Relaxed point defects in SrBaAlSbO6 (F-43m)

Each is one defect in a periodic cell, named by the atoms that it adds and removes. Nearby atoms may have rearranged, and its site needn't be the most stable one. Unless it was free, the lattice is the bulk crystal's, which may come from another functional.

One O vacancy (Al6Ba6O35Sb6Sr6, charge +2), loosely relaxed in r2SCAN:
59
Lattice="3.9378 7.8757 3.9378 -7.8757 3.9378 3.9378 -3.9378 -3.9378 7.8757" pbc="T T T"
Ba -1.967 1.954 1.954
O -1.991 0.029 3.907
O -4.038 2.012 3.905
O 0.038 1.991 3.917
Sb -3.72 3.94 3.938
O -1.832 3.923 3.943
Al 0.057 3.955 3.946
O -0.008 5.886 3.934
O -7.795 3.956 5.817
O -3.926 0.004 5.877
Ba -5.889 1.94 5.94
O -4.019 3.949 5.869
O 0.016 3.945 5.895
Ba -1.96 5.908 5.941
Sr 1.925 5.878 5.94
O -3.933 7.886 5.885
O -0.027 7.881 5.934
Sr -1.907 1.931 5.963
Sr -5.89 5.992 5.987
O -3.861 -2.055 7.885
O -5.929 -0.03 7.888
Sb -3.919 -0.015 7.87
O -1.932 0.007 7.864
O -7.873 1.946 7.866
O -3.93 1.992 7.871
Sb -7.856 3.941 7.858
O -5.87 3.926 7.876
Al -3.946 3.946 7.908
O -1.995 3.945 7.888
Sb 0.009 3.942 7.89
O -3.941 5.892 7.87
O -0.001 5.93 7.887
O -5.9 7.93 7.884
Sb -3.914 7.902 7.875
O -1.935 7.87 7.888
Al -0.015 7.857 7.869
O -3.835 9.942 7.853
Ba -9.838 1.993 9.811
Sr -5.861 2.024 9.775
Ba -1.982 1.96 9.828
O -3.957 3.939 9.827
Ba -5.909 5.912 9.836
Sr -2.018 5.941 9.81
O -7.95 -0.004 9.878
O -3.914 -0.013 9.856
O -7.881 3.937 9.862
O 0.069 3.928 9.927
O -3.931 7.888 9.862
O -7.989 1.926 11.842
O -5.981 3.899 11.806
Sb -3.996 3.928 11.814
O -2.028 3.944 11.814
Al -0.263 3.936 11.807
Al -7.896 3.957 11.808
O -7.876 5.893 11.82
O -3.972 5.927 11.825
O -5.878 7.885 11.817
Al -3.96 7.868 11.785
Sr -5.916 5.851 13.708

One O vacancy (Al6Ba6O35Sb6Sr6), loosely relaxed in r2SCAN:
59
Lattice="3.9378 7.8757 3.9378 -7.8757 3.9378 3.9378 -3.9378 -3.9378 7.8757" pbc="T T T"
Ba -2.009 1.977 1.979
O -1.952 -0.071 3.857
O -3.872 1.828 3.946
O -0.01 2.006 3.916
Sb -4.059 3.936 3.942
O -2.022 3.935 3.926
Al -0.056 3.943 3.94
O -0.05 5.871 3.917
O -7.769 3.964 5.818
O -3.89 -0.042 5.891
Ba -5.848 1.968 5.913
Sr -2.009 1.993 5.878
O -0.048 3.931 5.887
Ba -2.008 5.884 5.908
Sr 1.924 5.879 5.941
O -0.018 7.844 5.908
O -3.936 7.917 5.913
O -3.872 3.921 6.049
Sr -5.874 5.96 5.959
O -5.892 -0.061 7.815
O -7.827 1.954 7.846
Sb -7.852 3.942 7.845
O -3.842 -2.06 7.895
Sb -3.914 -0.03 7.878
O -1.939 0.009 7.895
O -3.937 1.965 7.904
Al -3.94 3.932 7.902
Sb -0.001 3.941 7.898
O -5.879 3.959 7.88
O -3.95 5.915 7.907
O 0.011 5.926 7.884
O -5.925 7.932 7.901
Sb -3.925 7.91 7.893
O -1.942 7.856 7.9
Al 0.009 7.853 7.868
O -3.847 9.936 7.871
O -1.969 3.976 7.993
O -7.827 0.003 9.708
Ba -1.991 1.949 9.837
Ba -9.791 1.963 9.841
O -3.967 3.924 9.82
O -7.896 3.978 9.84
Ba -5.923 5.917 9.83
Sr -2.005 5.946 9.806
O -3.944 -0.028 9.874
Sr -5.959 1.939 9.856
O 0.097 3.918 9.932
O -3.933 7.909 9.874
O -7.838 2.097 11.814
Sb -3.989 3.927 11.801
O -2.004 3.918 11.809
Al -0.21 3.943 11.817
Al -7.885 3.955 11.801
O -5.954 3.99 11.827
O -7.878 5.895 11.835
O -3.943 5.916 11.776
O -5.893 7.893 11.778
Al -3.928 7.874 11.793
Sr -5.877 5.87 13.743

One O vacancy (Al6Ba6O35Sb6Sr6, charge +1, atomic moments summing to 0.7 μB), loosely relaxed in r2SCAN:
59
Lattice="3.9378 7.8757 3.9378 -7.8757 3.9378 3.9378 -3.9378 -3.9378 7.8757" pbc="T T T"
Ba -1.981 1.967 1.969
O -1.973 -0.023 3.883
O -3.93 1.908 3.927
O 0.014 2.002 3.917
Sb -3.895 3.938 3.94
O -1.943 3.932 3.934
Al -0.009 3.951 3.941
O -0.031 5.879 3.924
O -7.78 3.959 5.818
O -3.908 -0.017 5.884
Ba -5.869 1.957 5.92
Sr -1.955 1.964 5.915
O -0.017 3.941 5.89
Ba -1.983 5.899 5.921
Sr 1.921 5.881 5.941
O -3.938 7.904 5.899
O -0.024 7.864 5.919
O -3.92 3.934 5.973
Sr -5.887 5.981 5.975
O -5.91 -0.044 7.846
Sb -7.857 3.945 7.85
O -3.848 -2.057 7.889
Sb -3.917 -0.023 7.874
O -1.936 0.008 7.878
O -7.852 1.952 7.855
O -3.935 1.978 7.887
O -5.877 3.941 7.876
Al -3.945 3.94 7.897
Sb 0.004 3.942 7.894
O -1.982 3.963 7.938
O -3.949 5.907 7.888
O 0.005 5.93 7.886
O -5.918 7.932 7.892
Sb -3.923 7.91 7.883
O -1.941 7.866 7.893
Al -0.004 7.863 7.869
O -3.842 9.94 7.862
O -7.863 0.005 9.782
Ba -9.815 1.976 9.827
Sr -5.907 1.98 9.818
Ba -1.989 1.958 9.833
O -3.963 3.934 9.82
O -7.888 3.956 9.849
Ba -5.92 5.913 9.834
Sr -2.015 5.946 9.808
O -3.928 -0.019 9.864
O 0.081 3.925 9.928
O -3.935 7.9 9.869
O -7.888 2.024 11.828
O -5.967 3.948 11.816
Sb -3.99 3.928 11.804
O -2.014 3.932 11.811
Al -0.235 3.942 11.812
Al -7.89 3.951 11.804
O -7.881 5.893 11.824
O -3.96 5.922 11.804
O -5.886 7.888 11.801
Al -3.944 7.873 11.795
Sr -5.904 5.857 13.723

One O vacancy (Al6Ba6O35Sb6Sr6, charge +2), loosely relaxed in HSE06:
59
Lattice="3.9378 7.8757 3.9378 -7.8757 3.9378 3.9378 -3.9378 -3.9378 7.8757" pbc="T T T"
Ba -1.96 1.961 1.954
O -1.985 0.028 3.904
O -4.048 2.023 3.91
O 0.039 1.986 3.919
Sb -3.717 3.939 3.938
O -1.833 3.924 3.947
Al 0.057 3.958 3.948
O -0.005 5.896 3.938
O -7.798 3.95 5.823
O -3.929 0.003 5.885
Ba -5.894 1.942 5.942
O -4.024 3.945 5.859
O 0.016 3.946 5.906
Ba -1.959 5.917 5.942
Sr 1.929 5.874 5.941
O -3.938 7.885 5.891
O -0.024 7.881 5.928
Sr -1.906 1.923 5.964
Sr -5.893 5.99 5.991
O -3.856 -2.049 7.882
O -5.921 -0.03 7.883
Sb -3.921 -0.018 7.872
O -1.936 0.004 7.866
O -7.872 1.955 7.866
O -3.931 1.984 7.87
Sb -7.86 3.945 7.853
O -5.877 3.925 7.876
Al -3.945 3.947 7.91
O -1.987 3.945 7.885
Sb 0.007 3.941 7.893
O -3.942 5.902 7.871
O -0.001 5.922 7.888
O -5.899 7.929 7.883
Sb -3.919 7.906 7.874
O -1.943 7.872 7.89
Al -0.016 7.853 7.87
O -3.838 9.935 7.855
O -3.908 -0.012 9.849
Ba -9.839 2.004 9.807
Sr -5.859 2.018 9.773
Ba -1.984 1.968 9.827
O -3.961 3.938 9.833
Ba -5.911 5.916 9.837
Sr -2.015 5.936 9.811
O -7.961 -0.002 9.889
O -7.878 3.936 9.852
O 0.075 3.93 9.919
O -3.929 7.887 9.854
O -7.997 1.913 11.836
O -5.973 3.898 11.803
Sb -3.993 3.93 11.814
O -2.026 3.945 11.816
Al -0.262 3.936 11.805
Al -7.893 3.958 11.806
O -7.876 5.899 11.821
O -3.971 5.921 11.824
O -5.884 7.885 11.824
Al -3.959 7.869 11.781
Sr -5.917 5.839 13.701

One O vacancy (Al6Ba6O35Sb6Sr6, charge +1, atomic moments summing to 0.7 μB), relaxed in HSE06:
59
Lattice="3.9378 7.8757 3.9378 -7.8757 3.9378 3.9378 -3.9378 -3.9378 7.8757" pbc="T T T"
Ba -1.98 1.973 1.967
O -1.965 -0.023 3.88
O -3.931 1.916 3.93
O 0.012 1.996 3.918
Sb -3.887 3.938 3.941
O -1.944 3.931 3.936
Al -0.007 3.952 3.943
O -0.032 5.887 3.924
O -7.784 3.958 5.823
O -3.911 -0.018 5.891
Ba -5.872 1.959 5.924
Sr -1.956 1.957 5.92
O -0.02 3.941 5.9
Ba -1.982 5.908 5.925
Sr 1.925 5.876 5.942
O -3.94 7.904 5.906
O -0.019 7.864 5.911
O -3.922 3.933 5.964
Sr -5.889 5.983 5.982
O -5.903 -0.046 7.845
Sb -7.859 3.945 7.848
O -3.847 -2.051 7.886
Sb -3.919 -0.025 7.874
O -1.942 0.002 7.882
O -7.85 1.958 7.856
O -3.937 1.97 7.885
O -5.884 3.944 7.872
Al -3.945 3.941 7.895
Sb 0.002 3.941 7.896
O -1.975 3.962 7.936
O -3.948 5.917 7.889
O 0.005 5.924 7.887
O -5.913 7.932 7.891
Sb -3.926 7.912 7.884
O -1.948 7.873 7.896
Al -0.003 7.865 7.869
O -3.843 9.934 7.866
O -7.871 0.004 9.79
Ba -9.818 1.988 9.823
Sr -5.906 1.977 9.815
Ba -1.988 1.963 9.831
O -3.968 3.932 9.825
O -7.886 3.954 9.84
Ba -5.92 5.921 9.835
Sr -2.012 5.942 9.806
O -3.927 -0.021 9.858
O 0.088 3.926 9.922
O -3.932 7.901 9.863
O -7.892 2.014 11.825
Al -7.888 3.948 11.803
O -5.96 3.946 11.811
Sb -3.99 3.929 11.803
O -2.016 3.932 11.811
Al -0.239 3.941 11.811
O -7.882 5.899 11.824
O -3.959 5.915 11.802
O -5.894 7.888 11.808
Al -3.944 7.872 11.797
Sr -5.905 5.845 13.714

One O vacancy (Al6Ba6O35Sb6Sr6), loosely relaxed in HSE06:
59
Lattice="3.9378 7.8757 3.9378 -7.8757 3.9378 3.9378 -3.9378 -3.9378 7.8757" pbc="T T T"
Ba -2.009 1.984 1.98
O -1.946 -0.073 3.852
O -3.875 1.831 3.945
O -0.012 2.001 3.915
Sb -4.048 3.935 3.944
O -2.032 3.933 3.93
Al -0.058 3.944 3.94
O -0.054 5.877 3.916
O -7.769 3.962 5.823
O -3.892 -0.043 5.899
Ba -5.846 1.97 5.917
Sr -2.01 1.985 5.878
O -0.054 3.932 5.896
Ba -2.013 5.896 5.91
Sr 1.925 5.873 5.943
O -0.013 7.843 5.898
O -3.94 7.917 5.922
O -3.871 3.922 6.046
Sr -5.872 5.964 5.968
O -5.884 -0.063 7.813
O -7.826 1.962 7.846
Sb -7.855 3.945 7.843
O -3.837 -2.055 7.892
Sb -3.914 -0.032 7.878
O -1.944 0.002 7.9
O -3.938 1.956 7.902
Al -3.94 3.932 7.899
Sb 0 3.938 7.9
O -5.887 3.961 7.876
O -3.951 5.926 7.911
O 0.009 5.921 7.885
O -5.921 7.933 7.902
Sb -3.929 7.914 7.893
O -1.951 7.864 7.904
Al 0.008 7.856 7.868
O -3.845 9.931 7.879
O -1.96 3.975 7.989
O -7.833 0.003 9.711
Ba -9.793 1.976 9.834
Ba -1.99 1.956 9.837
O -3.972 3.92 9.822
O -7.893 3.974 9.83
Ba -5.927 5.922 9.834
Sr -2.004 5.943 9.807
O -3.941 -0.03 9.868
Sr -5.958 1.934 9.853
O 0.106 3.922 9.927
O -3.931 7.911 9.871
O -7.841 2.091 11.813
Sb -3.984 3.925 11.796
O -2.004 3.918 11.809
Al -0.213 3.943 11.816
Al -7.881 3.951 11.8
O -5.944 3.988 11.821
O -7.881 5.899 11.833
O -3.941 5.907 11.776
O -5.901 7.892 11.785
Al -3.925 7.874 11.795
Sr -5.88 5.856 13.733
